Relaxed structures from a DFT study of InMe3 adsorbed on Si(110), with one H on each top Si atom

They can include metastable forms and reference structures, such as a clean host or a free molecule. Learned potentials proposed many of the starting structures, and made any amorphous part.

A slab (C3H33InSi60), relaxed in r2SCAN+rVV10 with the first 24 atoms held:
97
Lattice="11.531 0 0 0 10.8715 0 0 0 31" pbc="T T F"
H 0 0.874 5
H 3.844 0.874 5
H 7.687 0.874 5
H 1.922 3.203 5
H 5.766 3.203 5
H 9.609 3.203 5
H 0 6.309 5
H 3.844 6.309 5
H 7.687 6.309 5
H 1.922 8.639 5
H 5.766 8.639 5
H 9.609 8.639 5
Si 0 0 6.214
Si 3.844 0 6.214
Si 7.687 0 6.214
Si 1.922 4.077 6.214
Si 5.766 4.077 6.214
Si 9.609 4.077 6.214
Si 0 5.436 6.214
Si 3.844 5.436 6.214
Si 7.687 5.436 6.214
Si 1.922 9.513 6.214
Si 5.766 9.513 6.214
Si 9.609 9.513 6.214
Si 0 1.358 8.13
Si 3.844 1.359 8.127
Si 7.688 1.358 8.129
Si 1.922 2.718 8.129
Si 5.766 2.717 8.127
Si 9.609 2.718 8.128
Si 0 6.796 8.128
Si 3.844 6.796 8.128
Si 7.687 6.796 8.129
Si 1.922 8.154 8.129
Si 5.766 8.154 8.13
Si 9.609 8.154 8.129
Si 1.921 4.08 10.046
Si 5.766 4.08 10.043
Si 9.609 4.08 10.044
Si 0 5.439 10.048
Si 3.844 5.438 10.047
Si 7.687 5.439 10.05
Si 1.922 9.51 10.05
Si 0 10.87 10.05
Si 3.844 10.869 10.043
Si 7.687 10.87 10.047
Si 5.766 9.51 10.053
Si 9.609 9.51 10.051
Si 0 1.36 11.968
Si 3.84 1.358 11.959
Si 7.691 1.36 11.964
Si 1.921 2.721 11.964
Si 5.765 2.713 11.956
Si 9.61 2.721 11.961
Si 0.001 6.794 11.971
Si 3.846 6.791 11.971
Si 7.685 6.791 11.976
Si 1.924 8.153 11.972
Si 5.765 8.159 11.982
Si 9.608 8.152 11.974
Si 3.838 0.003 13.875
Si 7.692 0.001 13.88
Si 1.918 4.079 13.881
Si 5.763 4.093 13.858
Si 9.617 4.076 13.88
Si 0 5.427 13.882
Si 3.836 5.428 13.888
Si 7.696 5.42 13.891
Si 1.923 9.524 13.881
Si 5.763 9.536 13.893
Si 9.609 9.524 13.882
Si 0 10.866 13.88
H 5.763 3.159 15.047
H 0 0.868 15.093
H 3.818 0.906 15.065
H 7.709 0.892 15.081
H 1.913 3.195 15.086
H 9.631 3.185 15.076
H 0 6.299 15.096
H 3.846 6.319 15.085
H 7.679 6.301 15.098
H 1.927 8.653 15.096
H 5.763 8.662 15.106
H 9.606 8.652 15.096
H 5.882 0.317 16.706
H 3.358 4.167 16.968
H 8.056 4.544 16.982
H 8.572 2.87 17.275
In 5.811 2.982 17.429
H 4.523 5.435 17.406
H 4.337 0.631 17.52
C 5.404 0.846 17.532
C 7.875 3.65 17.579
C 4.193 4.42 17.624
H 5.829 0.461 18.462
H 8.079 3.903 18.622
H 3.823 4.395 18.652

A slab (C3H33InSi60), relaxed in r2SCAN+rVV10 with the first 24 atoms held:
97
Lattice="11.531 0 0 0 10.8715 0 0 0 31" pbc="T T F"
H 0 0.874 5
H 3.844 0.874 5
H 7.687 0.874 5
H 1.922 3.203 5
H 5.766 3.203 5
H 9.609 3.203 5
H 0 6.309 5
H 3.844 6.309 5
H 7.687 6.309 5
H 1.922 8.639 5
H 5.766 8.639 5
H 9.609 8.639 5
Si 0 0 6.214
Si 3.844 0 6.214
Si 7.687 0 6.214
Si 1.922 4.077 6.214
Si 5.766 4.077 6.214
Si 9.609 4.077 6.214
Si 0 5.436 6.214
Si 3.844 5.436 6.214
Si 7.687 5.436 6.214
Si 1.922 9.513 6.214
Si 5.766 9.513 6.214
Si 9.609 9.513 6.214
Si 0 1.359 8.128
Si 3.844 1.36 8.127
Si 7.688 1.359 8.128
Si 1.922 2.718 8.128
Si 5.766 2.718 8.127
Si 9.61 2.719 8.13
Si 0 6.794 8.129
Si 3.844 6.794 8.13
Si 7.688 6.794 8.129
Si 1.922 8.153 8.129
Si 5.766 8.152 8.128
Si 9.609 8.153 8.129
Si 1.923 4.078 10.047
Si 5.765 4.079 10.044
Si 9.61 4.078 10.05
Si 7.687 5.437 10.049
Si 1.922 9.51 10.049
Si 5.766 9.511 10.047
Si 9.609 9.51 10.048
Si 0 10.869 10.044
Si 3.844 10.868 10.044
Si 7.688 10.869 10.045
Si 0.002 5.438 10.051
Si 3.843 5.439 10.052
Si -0.001 1.355 11.961
Si 3.845 1.363 11.958
Si 7.689 1.356 11.963
Si 1.919 2.717 11.964
Si 5.77 2.719 11.96
Si 9.61 2.717 11.968
Si 0.002 6.797 11.973
Si 3.844 6.791 11.981
Si 7.687 6.794 11.971
Si 1.925 8.159 11.975
Si 5.764 8.155 11.968
Si 9.608 8.153 11.97
Si 11.523 0 13.879
Si 1.917 4.077 13.879
Si 5.77 4.075 13.876
Si 9.61 4.083 13.881
Si 0 5.426 13.881
Si 3.845 5.414 13.892
Si 7.687 5.424 13.881
Si 1.913 9.528 13.892
Si 5.776 9.518 13.885
Si 9.608 9.52 13.881
Si 3.848 10.852 13.859
Si 7.692 10.869 13.879
H 3.852 0.905 15.056
H 7.698 0.884 15.082
H 11.503 0.894 15.074
H 1.901 3.187 15.081
H 5.785 3.175 15.068
H 9.612 3.209 15.093
H 0.004 6.298 15.096
H 3.846 6.287 15.106
H 7.685 6.297 15.095
H 1.926 8.643 15.095
H 5.768 8.626 15.081
H 9.608 8.649 15.095
H 3.668 3.641 16.772
H 6.375 10.724 16.919
H 1.155 0.861 17.108
H 1.776 10.074 17.241
In 3.898 0.971 17.441
H 5.271 9.436 17.448
H 5.279 3.379 17.469
C 1.867 0.219 17.625
C 4.224 3.12 17.551
C 5.574 10.469 17.614
H 3.852 3.472 18.516
H 5.978 10.548 18.627
H 1.598 0.203 18.684

A slab (C3H33InSi60), relaxed in r2SCAN+rVV10 with the first 24 atoms held:
97
Lattice="11.531 0 0 0 10.8715 0 0 0 31" pbc="T T F"
H 0 0.874 5
H 3.844 0.874 5
H 7.687 0.874 5
H 1.922 3.203 5
H 5.766 3.203 5
H 9.609 3.203 5
H 0 6.309 5
H 3.844 6.309 5
H 7.687 6.309 5
H 1.922 8.639 5
H 5.766 8.639 5
H 9.609 8.639 5
Si 0 0 6.214
Si 3.844 0 6.214
Si 7.687 0 6.214
Si 1.922 4.077 6.214
Si 5.766 4.077 6.214
Si 9.609 4.077 6.214
Si 0 5.436 6.214
Si 3.844 5.436 6.214
Si 7.687 5.436 6.214
Si 1.922 9.513 6.214
Si 5.766 9.513 6.214
Si 9.609 9.513 6.214
Si 0 1.358 8.13
Si 3.844 1.358 8.129
Si 7.687 1.36 8.127
Si 1.923 2.717 8.126
Si 5.765 2.718 8.129
Si 9.61 2.718 8.129
Si 0 6.796 8.128
Si 3.844 6.796 8.13
Si 7.687 6.796 8.126
Si 1.923 8.155 8.13
Si 5.765 8.154 8.13
Si 9.609 8.154 8.128
Si 3.844 -0.001 10.049
Si 1.923 4.079 10.041
Si 5.765 4.08 10.046
Si 9.611 4.079 10.048
Si 0.001 5.438 10.047
Si 7.688 5.437 10.043
Si 9.608 9.512 10.047
Si 0 10.87 10.049
Si 7.686 10.87 10.043
Si 3.844 5.439 10.053
Si 1.923 9.511 10.051
Si 5.764 9.51 10.052
Si 0 1.359 11.967
Si 3.841 1.359 11.969
Si 7.691 1.357 11.96
Si 1.921 2.719 11.955
Si 5.767 2.714 11.962
Si 9.609 2.72 11.968
Si 0.001 6.795 11.969
Si 3.845 6.791 11.981
Si 7.686 6.794 11.962
Si 1.924 8.154 11.975
Si 5.765 8.157 11.979
Si 9.61 8.153 11.967
Si 1.909 4.072 13.87
Si 5.768 4.103 13.862
Si 9.608 4.083 13.883
Si 3.829 5.419 13.898
Si 7.697 5.438 13.88
Si 11.529 5.427 13.879
Si 1.924 9.525 13.885
Si 5.771 9.531 13.891
Si 9.612 9.52 13.878
Si 0.001 10.866 13.88
Si 3.845 10.87 13.885
Si 7.696 10.869 13.872
H 3.839 0.883 15.092
H 7.715 0.895 15.063
H 11.528 0.869 15.092
H 1.885 3.171 15.058
H 5.778 3.174 15.057
H 9.604 3.211 15.098
H 0.006 6.299 15.093
H 3.838 6.292 15.111
H 7.699 6.34 15.067
H 9.609 8.649 15.092
H 1.923 8.651 15.098
H 5.772 8.656 15.104
H 5.917 0.58 16.916
H 3.032 4.402 17.058
H 6.332 5.896 17.073
H 2.856 2.636 17.155
H 7.792 4.902 17.271
In 5.546 3.269 17.421
H 7.465 1.265 17.456
C 6.387 1.274 17.615
C 3.387 3.499 17.555
C 6.769 5.056 17.615
H 6.183 0.916 18.627
H 3.137 3.585 18.617
H 6.803 5.329 18.673

A slab (C3H33InSi60), relaxed in r2SCAN+rVV10 with the first 24 atoms held:
97
Lattice="11.531 0 0 0 10.8715 0 0 0 31" pbc="T T F"
H 0 0.874 5
H 3.844 0.874 5
H 7.687 0.874 5
H 1.922 3.203 5
H 5.766 3.203 5
H 9.609 3.203 5
H 0 6.309 5
H 3.844 6.309 5
H 7.687 6.309 5
H 1.922 8.639 5
H 5.766 8.639 5
H 9.609 8.639 5
Si 0 0 6.214
Si 3.844 0 6.214
Si 7.687 0 6.214
Si 1.922 4.077 6.214
Si 5.766 4.077 6.214
Si 9.609 4.077 6.214
Si 0 5.436 6.214
Si 3.844 5.436 6.214
Si 7.687 5.436 6.214
Si 1.922 9.513 6.214
Si 5.766 9.513 6.214
Si 9.609 9.513 6.214
Si 0 1.359 8.13
Si 3.844 1.359 8.129
Si 7.687 1.359 8.129
Si 1.922 2.717 8.129
Si 5.766 2.717 8.128
Si 9.609 2.717 8.128
Si 0 6.796 8.127
Si 3.844 6.795 8.128
Si 7.687 6.795 8.129
Si 1.922 8.155 8.129
Si 5.766 8.155 8.13
Si 9.609 8.154 8.127
Si 7.688 0.003 10.05
Si 1.922 4.074 10.05
Si 5.766 4.075 10.048
Si 9.61 4.075 10.047
Si 0 5.433 10.042
Si 3.844 5.433 10.044
Si 7.687 5.434 10.046
Si 1.922 9.515 10.047
Si 5.766 9.515 10.05
Si 9.61 9.516 10.043
Si 0.001 0.004 10.053
Si 3.843 0.003 10.051
Si 0 1.354 11.982
Si 3.843 1.361 11.973
Si 7.689 1.361 11.972
Si 1.919 2.722 11.977
Si 5.767 2.719 11.971
Si 9.613 2.722 11.971
Si -0.001 6.801 11.954
Si 3.845 6.792 11.961
Si 7.687 6.793 11.964
Si 1.925 8.154 11.963
Si 5.766 8.154 11.968
Si 9.606 8.156 11.958
Si 1.93 4.094 13.891
Si 5.766 4.086 13.882
Si 9.602 4.086 13.888
Si 3.852 5.438 13.879
Si 7.684 5.434 13.882
Si 11.53 5.422 13.857
Si 1.927 9.512 13.88
Si 5.766 9.519 13.88
Si 9.603 9.509 13.875
Si 11.529 10.848 13.894
Si 3.844 10.861 13.882
Si 7.688 10.861 13.88
H 11.529 6.357 15.045
H 3.84 0.861 15.096
H 7.693 0.86 15.095
H 11.528 0.851 15.106
H 1.914 3.214 15.099
H 5.765 3.215 15.096
H 9.612 3.195 15.084
H 3.866 6.329 15.075
H 7.68 6.318 15.087
H 1.945 8.62 15.081
H 5.766 8.645 15.093
H 9.584 8.606 15.064
H 0.107 9.193 16.67
H 2.313 4.981 16.984
H 9.131 5.354 16.988
H 2.821 6.659 17.269
H 10.312 4.083 17.37
In 0.059 6.538 17.419
C 11.182 8.674 17.513
H 10.114 8.889 17.525
C 9.981 5.091 17.619
C 2.126 5.878 17.576
H 0.1 9.071 18.427
H 2.329 5.631 18.621
H 9.636 5.089 18.656
